Relaxed point defects in SrIr2BeB (Fdd2)

Each is one defect in a periodic cell, named by the atoms that it adds and removes. Nearby atoms may have rearranged, and its site needn't be the most stable one. Unless it was free, the lattice is the bulk crystal's, which may come from another functional.

One Be vacancy (B12Be11Ir24Sr12), relaxed in r2SCAN:
59
Lattice="0 0 -9.6109 5.4613 -9.2177 0 0 -18.4355 0" pbc="T T T"
Ir 4.06 -24.459 -9.605
Ir 4.041 -18.32 -9.6
Ir 1.412 -15.484 -9.604
Ir 4.05 -12.17 -9.604
Ir 1.42 -9.333 -9.6
Ir 1.401 -3.194 -9.605
Sr 0 0 -9.594
Be 2.679 -19.95 -8.914
Be 2.731 -13.827 -8.921
Be 2.782 -7.704 -8.914
B 5.456 -24.582 -7.96
B 0.005 -3.071 -7.96
B 0 -9.218 -7.93
Ir 1.241 -20.012 -7.198
Ir 4.1 -19.842 -7.213
Sr 2.704 -16.9 -7.201
Ir 1.309 -13.936 -7.201
Ir 4.152 -13.717 -7.201
Sr 2.757 -10.753 -7.201
Ir 1.362 -7.811 -7.213
Ir 4.22 -7.641 -7.198
Sr 2.731 -4.609 -7.204
Be 5.455 -21.478 -6.527
Be 0.007 -6.175 -6.527
B 2.699 -19.958 -5.579
B 2.731 -13.827 -5.565
B 2.762 -7.695 -5.579
Ir 1.371 -18.515 -4.884
Ir 4.09 -9.138 -4.884
Sr 5.439 -24.572 -4.8
Ir 4.032 -21.378 -4.804
Ir 4.053 -15.255 -4.807
Ir 1.408 -12.398 -4.807
Sr 0 -9.218 -4.817
Ir 1.429 -6.275 -4.804
Sr 0.022 -3.081 -4.8
Be 2.71 -16.908 -4.134
Be 2.751 -10.745 -4.134
Be 2.731 -4.609 -4.115
B 5.461 -15.377 -3.169
B 0.001 -12.276 -3.169
B 0 0 -3.232
Ir 4.142 -22.913 -2.396
Sr 2.704 -19.941 -2.425
Ir 1.296 -17.011 -2.407
Ir 4.127 -16.788 -2.407
Sr 2.731 -13.827 -2.408
Ir 1.334 -10.865 -2.407
Ir 4.165 -10.642 -2.407
Sr 2.757 -7.712 -2.425
Ir 1.319 -4.74 -2.396
Be 0.003 -15.345 -1.718
Be 5.458 -12.308 -1.718
Be 0 -9.218 -1.713
B 2.715 -16.917 -0.763
B 2.747 -10.737 -0.763
B 2.731 -4.609 -0.759
Sr 5.457 -21.483 0.001
Sr 0.004 -6.171 0.001
